Relaxed surfaces of Ba4In6O13 (Iba2)

Miller indices refer to the conventional cell with roughly a = 11.9 Å, b = 21.0 Å, c = 5.8 Å. A slab's termination, or an adsorbate's site, needn't be the most stable one. Unless it was free, the lattice is the bulk crystal's, which may come from another functional.

A (100) slab (16 Ba, 24 In and 52 O atoms), relaxed in PBEsol:
92
Lattice="5.8052 0 0 0 20.8717 0 0 0 27.6531" pbc="T T F"
O 1.172 5.128 8.208
O 4.115 15.816 8.228
O 0.897 9.666 8.722
O 3.822 11.259 8.711
O 1.707 20.167 8.658
Ba 3.004 13.77 9.122
Ba 0.057 7.206 9.218
In 2.892 9.519 9.192
In 0.011 11.441 9.205
O 0.365 13.438 9.213
In 2.789 5.313 9.341
O 3.191 7.496 9.29
In 5.715 15.647 9.417
Ba 2.98 17.763 9.414
Ba 0.028 3.282 9.53
In 2.656 0.806 9.656
O 3.173 2.745 9.666
O 5.717 17.916 9.874
In 0.098 19.922 9.958
O 4.478 5.224 10.496
O 1.692 15.697 10.458
O 3.901 20.259 10.639
O 0.746 0.944 10.688
O 1.56 5.386 11.067
O 4.529 15.318 11.129
O 3.462 9.72 11.258
O 0.554 11.178 11.281
O 0.016 7.682 12.089
In 5.728 5.412 12.331
Ba 2.769 7.312 12.258
In 5.389 9.65 12.294
In 2.476 11.187 12.331
In 2.846 15.499 12.276
Ba 2.898 3.502 12.355
O 2.879 13.162 12.422
Ba 5.705 13.546 12.421
Ba 5.769 17.348 12.44
O 3.019 17.81 12.365
O 5.794 3.18 12.479
In 5.75 1.095 12.632
In 2.945 19.85 12.615
O 0.757 19.912 12.832
O 3.605 0.99 12.961
O 4.1 5.562 13.595
O 1.282 15.44 13.63
O 1.171 10.339 13.813
O 4.073 10.339 13.84
O 4.185 15.44 14.023
O 1.198 5.562 14.058
O 0.702 0.99 14.692
O 3.659 19.912 14.821
In 2.848 1.095 15.021
In 0.043 19.85 15.038
O 2.891 3.18 15.174
O 5.781 13.162 15.231
Ba 2.802 13.546 15.232
Ba 2.867 17.348 15.213
Ba 5.8 3.502 15.298
In 2.825 5.412 15.322
In 5.379 11.187 15.323
O 0.116 17.81 15.288
Ba 5.672 7.312 15.395
In 2.486 9.65 15.359
In 5.748 15.499 15.377
O 2.919 7.682 15.565
O 0.56 9.72 16.395
O 3.457 11.178 16.372
O 1.627 15.318 16.525
O 4.463 5.386 16.587
O 3.649 0.944 16.965
O 0.998 20.259 17.014
O 1.576 5.224 17.157
O 4.595 15.697 17.195
In 3.001 19.922 17.695
O 2.814 17.916 17.779
In 5.559 0.806 17.997
O 0.27 2.745 17.988
Ba 2.93 3.282 18.123
In 2.813 15.647 18.237
Ba 0.077 17.763 18.239
In 5.691 5.313 18.312
Ba 2.96 7.206 18.435
O 0.288 7.496 18.363
In 2.914 11.441 18.448
O 3.268 13.438 18.44
In 5.795 9.519 18.461
Ba 0.101 13.77 18.531
O 3.799 9.666 18.931
O 0.919 11.259 18.943
O 4.61 20.167 18.995
O 4.075 5.128 19.446
O 1.213 15.816 19.426

A (100) slab (16 Ba, 24 In and 52 O atoms), relaxed in PBEsol with the first 38 atoms held:
92
Lattice="5.8052 0 0 0 20.8717 0 0 0 27.7605" pbc="T T F"
Ba 2.899 7.174 12.284
O 0.075 7.671 12.253
O 2.978 13.201 12.253
Ba 5.802 13.698 12.284
Ba 2.942 3.436 12.432
In 0.032 5.311 12.412
In 5.475 9.661 12.356
In 2.572 11.211 12.356
In 2.935 15.561 12.412
Ba 0.04 17.436 12.432
O 0.167 3.051 12.502
O 3.069 17.821 12.502
In 0.025 1 12.626
In 2.928 19.872 12.626
O 3.691 0.963 12.957
O 0.788 19.908 12.957
O 4.334 5.454 13.827
O 1.432 15.417 13.827
O 1.432 5.454 13.934
O 1.254 10.436 13.88
O 4.157 10.436 13.88
O 4.334 15.417 13.934
O 0.788 0.963 14.804
O 3.691 19.908 14.804
In 2.928 1 15.134
In 0.025 19.872 15.134
O 3.069 3.051 15.258
Ba 0.04 3.436 15.328
In 2.935 5.311 15.348
In 0.032 15.561 15.348
Ba 2.942 17.436 15.328
O 0.167 17.821 15.258
In 2.572 9.661 15.405
In 5.475 11.211 15.405
Ba 5.802 7.174 15.477
O 2.978 7.671 15.508
O 0.075 13.201 15.508
Ba 2.899 13.698 15.477
O 4.675 5.135 8.201
O 4.069 15.797 8.249
O 1.654 20.206 8.507
O 0.827 9.66 8.759
O 3.751 11.258 8.846
Ba 5.776 7.201 9.331
In 2.802 9.523 9.324
In 5.762 11.434 9.276
Ba 2.98 13.765 9.331
In 3.07 5.288 9.36
O 3.011 7.487 9.446
O 0.291 13.446 9.371
In 5.702 15.677 9.406
Ba 2.942 17.697 9.464
In 2.595 0.768 9.625
Ba 5.719 3.278 9.578
O 3.11 2.704 9.743
In 0.008 19.922 9.739
O 5.775 17.916 9.824
O 0.681 0.832 10.639
O 1.379 5.253 10.556
O 1.598 15.705 10.633
O 3.831 20.181 10.563
O 4.303 5.234 11.064
O 4.484 15.479 11.094
O 0.625 11.174 11.312
O 3.51 9.648 11.353
O 0.608 9.648 16.407
O 3.528 11.174 16.448
O 1.4 5.234 16.697
O 1.582 15.479 16.666
O 3.584 0.832 17.122
O 4.501 15.705 17.127
O 4.282 5.253 17.204
O 0.928 20.181 17.197
O 2.873 17.916 17.936
O 0.208 2.704 18.017
In 2.91 19.922 18.021
In 5.497 0.768 18.135
Ba 2.817 3.278 18.183
O 0.108 7.487 18.314
Ba 0.04 17.697 18.297
In 0.167 5.288 18.4
Ba 2.874 7.201 18.43
In 5.704 9.523 18.437
O 3.194 13.446 18.39
Ba 0.077 13.765 18.43
In 2.799 15.677 18.355
In 2.859 11.434 18.485
O 0.849 11.258 18.915
O 3.73 9.66 19.001
O 4.556 20.206 19.254
O 1.166 15.797 19.512
O 1.773 5.135 19.56

A (211) slab (24 Ba, 36 In and 78 O atoms), relaxed in PBEsol with the first 50 atoms held:
138
Lattice="12.3473 0 0 -3.9286 14.2977 0 0 0 27.8828" pbc="T T F"
Ba -1.771 9.634 11.847
Ba 6.453 2.346 12.014
Ba 8.361 5.934 12.005
Ba 0.452 13.106 11.968
O 8.982 3.305 12.321
O -1.455 6.888 12.287
O 0.949 10.392 12.346
O 4.287 3.794 12.417
O 3.155 13.801 12.379
Ba 9.674 0.538 12.61
O 5.912 7.058 12.64
Ba -0.745 4.184 12.662
Ba 1.327 7.721 12.709
Ba 3.53 11.136 12.768
O 0.07 0.257 12.853
O 7.349 11.232 13.189
In -3.301 12.567 13.217
O 1.773 3.744 13.309
In 6.9 8.946 13.276
In 3.094 2.072 13.383
In 4.98 5.398 13.696
O -1.475 11.906 13.819
O 4.801 1.079 13.968
O 8.628 8.172 14.019
O 6.806 4.541 14.11
O 3.341 6.709 14.075
O -0.721 8.902 14.247
O 7.817 1.518 14.34
In -1.659 7.056 14.339
In 8.728 3.374 14.394
O 9.758 5.186 14.395
O 5.317 9.765 14.379
In 0.433 10.616 14.358
O 1.515 12.397 14.371
In 2.708 14.112 14.375
O 10.809 2.316 14.775
O 0.326 6.071 14.812
In -0.001 0.996 14.949
In 2.086 5.023 15.028
O 2.332 9.532 14.954
In 6.272 11.673 15.008
O 4.636 12.88 14.975
O 2.03 1.46 15.181
O 8.031 13.187 15.223
In 3.972 8.349 15.34
O 4.083 4.741 15.718
Ba -0.406 13.544 15.915
Ba 5.745 2.719 16.035
Ba 7.818 6.257 16.082
Ba -2.621 9.844 16.073
Ba -0.935 9.094 8.003
Ba 1.161 12.772 8.076
Ba 7.067 2.032 8.182
O 9.705 2.623 8.193
O -0.264 6.606 8.204
O 1.649 9.892 8.161
O 3.74 13.469 8.181
O 4.772 3.24 8.639
Ba -0.329 3.91 8.635
O -0.842 14.196 8.582
Ba 10.245 0.212 8.699
O 7.023 10.511 8.814
Ba 4.323 10.904 8.757
Ba 2.068 7.209 8.883
O 6.136 7.086 9.314
In 7.593 8.607 9.388
In 5.536 4.953 9.524
O -0.699 11.339 9.516
In -2.13 12.833 9.541
O -3.691 14.124 9.49
In 3.652 1.649 9.594
O 9.562 8.219 9.681
O 5.53 0.651 9.916
O 1.921 2.894 9.967
O 7.275 4.058 10.062
In 9.327 3.145 10.225
O 10.346 4.932 10.249
In -1.024 6.708 10.213
In 1.307 10.177 10.24
O 8.449 1.209 10.328
O 0.108 8.497 10.286
O 2.355 11.945 10.262
In 3.436 13.742 10.3
O 3.884 5.893 10.372
O 5.431 12.551 10.645
O 11.312 2.223 10.742
O 3.33 9.038 10.66
O 0.983 5.706 10.828
In 7.107 11.381 10.833
In 0.734 1.222 11.002
In 4.892 7.739 10.978
O -3.211 11.811 11.143
O 6.594 9.289 11.21
In 2.546 4.435 11.329
O 2.767 0.886 11.593
O 6.242 0.083 16.409
O 8.305 3.419 16.442
O 10.307 7.233 16.382
O 5.64 7.568 16.396
O 0.054 10.809 16.374
Ba 8.93 0.809 16.7
O 1.262 4.031 16.737
Ba 10.944 4.474 16.7
Ba 0.546 8.097 16.768
Ba 2.669 11.549 16.777
O 6.942 11.433 17.013
O 3.006 7.492 17.133
O 0.265 0.844 17.165
In 2.009 2.161 17.294
In 8.488 12.957 17.37
O -2.061 12.098 17.55
In 4.466 5.961 17.626
O 3.896 1.644 17.82
O 8.253 8.415 17.896
O 6.034 4.577 18.112
In 6.3 8.659 18.149
O -1.33 9.196 18.447
In -0.303 11.001 18.425
O 0.807 12.788 18.414
O 4.001 13.289 18.399
In 6.047 0.057 18.475
O 9.892 2.503 18.525
In 8.025 3.703 18.496
O 9.058 5.503 18.454
O -0.31 6.172 18.532
In 10.066 7.326 18.496
O 4.909 10.217 18.535
O 1.676 9.854 18.645
In 5.648 12.161 18.562
In 1.172 4.833 18.755
In 11.569 1.487 18.924
O 6.746 1.959 18.893
In 3.304 8.74 18.878
O 7.145 13.645 18.897
O 3.154 4.991 19.038
O 0.889 2.716 19.208
O 4.906 7.512 19.258
Ba 4.622 3.135 19.715

A (001) slab (32 Ba, 48 In and 104 O atoms), relaxed in PBEsol with the first 78 atoms held:
184
Lattice="11.8531 0 0 0 20.8717 0 0 0 27.588" pbc="T T F"
In 1.525 0.775 12.121
In 7.451 9.661 12.121
In 4.402 11.211 12.121
In 10.329 20.096 12.121
Ba 10.256 3.262 12.447
Ba 4.33 7.174 12.447
Ba 7.523 13.698 12.447
Ba 1.597 17.61 12.447
In 7.181 1 12.476
O 1.628 2.765 12.526
Ba 4.479 3.436 12.491
In 1.468 5.125 12.483
In 7.395 5.311 12.483
Ba 10.405 7 12.491
O 7.554 7.671 12.526
In 1.254 9.436 12.476
In 10.599 11.436 12.476
O 4.299 13.201 12.526
Ba 1.448 13.872 12.491
In 4.458 15.561 12.483
In 10.385 15.747 12.483
Ba 7.374 17.436 12.491
O 10.226 18.107 12.526
In 4.672 19.872 12.476
O 7.305 3.051 12.618
O 1.378 7.385 12.618
O 10.475 13.486 12.618
O 4.548 17.821 12.618
O 9.259 0.756 13.074
O 3.333 9.68 13.074
O 8.52 11.192 13.074
O 2.594 20.116 13.074
O 5.003 0.963 13.239
O 10.93 9.473 13.239
O 0.923 11.399 13.239
O 6.85 19.908 13.239
O 0 0 13.705
O 5.927 10.436 13.705
O 11.799 4.981 13.883
O 2.952 5.156 13.946
O 8.879 5.28 13.946
O 5.873 5.454 13.883
O 5.98 15.417 13.883
O 2.974 15.592 13.946
O 8.901 15.716 13.946
O 0.054 15.89 13.883
In 10.329 0.775 15.023
In 4.402 9.661 15.023
In 7.451 11.211 15.023
In 1.525 20.096 15.023
Ba 1.597 3.262 15.35
Ba 7.523 7.174 15.35
Ba 4.33 13.698 15.35
Ba 10.256 17.61 15.35
In 4.672 1 15.379
O 10.226 2.765 15.429
Ba 7.374 3.436 15.393
In 10.385 5.125 15.386
In 4.458 5.311 15.386
Ba 1.448 7 15.393
O 4.299 7.671 15.429
In 10.599 9.436 15.379
In 1.254 11.436 15.379
O 7.554 13.201 15.429
Ba 10.405 13.872 15.393
In 7.395 15.561 15.386
In 1.468 15.747 15.386
Ba 4.479 17.436 15.393
O 1.628 18.107 15.429
In 7.181 19.872 15.379
O 4.548 3.051 15.521
O 10.475 7.385 15.521
O 1.378 13.486 15.521
O 7.305 17.821 15.521
O 2.594 0.756 15.976
O 8.52 9.68 15.976
O 3.333 11.192 15.976
O 9.259 20.116 15.976
O 0 0 7.996
O 5.927 10.436 7.996
O 2.829 5.193 8.212
O 8.755 5.243 8.212
O 3.098 15.629 8.212
O 9.025 15.679 8.212
In 10.533 0.835 9.302
In 4.606 9.601 9.302
In 7.247 11.271 9.302
In 1.32 20.036 9.302
Ba 1.824 3.268 9.435
Ba 7.75 7.167 9.435
Ba 4.103 13.704 9.435
Ba 10.029 17.603 9.435
In 10.296 5.042 9.461
In 4.369 5.394 9.461
In 7.484 15.478 9.461
In 1.557 15.83 9.461
Ba 7.439 3.424 9.555
Ba 1.512 7.012 9.555
Ba 10.341 13.86 9.555
Ba 4.414 17.447 9.555
O 10.09 2.746 9.709
O 4.579 3.008 9.687
O 10.505 7.428 9.687
O 4.164 7.69 9.709
O 7.689 13.181 9.709
O 1.348 13.443 9.687
O 7.274 17.864 9.687
O 1.763 18.126 9.709
In 4.645 1.026 9.968
In 10.572 9.41 9.968
In 1.282 11.462 9.968
In 7.208 19.846 9.968
O 2.558 0.7 10.101
O 8.484 9.736 10.101
O 3.369 11.136 10.101
O 9.295 20.172 10.101
O 6.841 0.984 10.3
O 0.914 9.452 10.3
O 10.939 11.419 10.3
O 5.012 19.888 10.3
O 0.168 4.972 10.556
O 6.095 5.464 10.556
O 5.758 15.407 10.556
O 11.685 15.9 10.556
O 0 0 10.859
O 5.927 10.436 10.859
O 2.994 5.245 11.065
O 8.921 5.191 11.065
O 8.859 15.627 11.065
O 2.932 15.681 11.065
O 6.953 1.039 15.588
O 1.026 9.396 15.588
O 10.827 11.475 15.588
O 4.901 19.832 15.588
O 0.121 4.928 16.634
O 6.047 5.508 16.634
O 5.806 15.364 16.634
O 11.733 15.944 16.634
O 0 0 16.753
O 5.927 10.436 16.753
O 3.093 5.235 17.128
O 9.019 5.201 17.128
O 8.76 15.636 17.128
O 2.834 15.671 17.128
O 4.981 1.016 17.795
O 10.907 9.42 17.795
O 0.946 11.452 17.795
O 6.873 19.856 17.795
In 1.747 0.799 17.894
In 7.204 1.039 17.855
In 1.277 9.396 17.855
In 7.674 9.637 17.894
In 4.179 11.234 17.894
In 10.576 11.475 17.855
In 4.65 19.832 17.855
In 10.106 20.073 17.894
O 1.511 2.784 18.101
O 7.255 3.091 18.063
O 1.329 7.345 18.063
O 7.437 7.652 18.101
O 4.416 13.22 18.101
O 10.524 13.527 18.063
O 4.598 17.781 18.063
O 10.342 18.088 18.101
Ba 10.456 3.12 18.24
Ba 4.529 7.316 18.24
Ba 7.324 13.556 18.24
Ba 1.397 17.752 18.24
In 1.358 5.166 18.304
In 7.285 5.27 18.304
In 4.568 15.602 18.304
In 10.495 15.705 18.304
Ba 4.518 3.396 18.376
Ba 10.445 7.04 18.376
Ba 1.408 13.832 18.376
Ba 7.335 17.476 18.376
O 9.221 0.858 18.596
O 3.294 9.578 18.596
O 8.559 11.294 18.596
O 2.632 20.014 18.596
O 11.624 5.038 19.524
O 5.697 5.398 19.524
O 6.156 15.474 19.524
O 0.229 15.834 19.524
